Relaxed point defects in TiNbMoB6 (P-6m2)

Each is one defect in a periodic cell, named by the atoms that it adds and removes. Nearby atoms may have rearranged, and its site needn't be the most stable one. Unless it was free, the lattice is the bulk crystal's, which may come from another functional.

One interstitial H atom (B12HMo2Nb2Ti2, net moment 0.7 μB), relaxed in r2SCAN with the lattice free:
19
Lattice="2.652 -4.5951 0.0016 5.3046 0.0004 -0.0015 -0.0018 -0.0033 6.6362" pbc="T T T"
B 7.058 -3.1 1.647
B 1.741 -0.018 1.647
B 3.522 -3.097 1.651
B 4.415 -1.547 1.699
B 6.16 -1.549 1.651
B 3.531 -0.018 1.652
Mo 5.287 -3.091 3.296
Nb 2.632 -1.554 3.298
Ti 5.287 -0.019 3.297
B 3.512 -3.11 4.93
B 7.055 -3.1 4.942
B 4.415 -1.545 4.907
B 6.176 -1.549 4.92
B 1.74 -0.016 4.942
B 3.52 -0.002 4.923
H 4.455 -1.562 6.382
Ti 2.657 -4.584 6.619
Mo 5.313 -3.139 6.629
Nb 2.6 -1.561 6.618
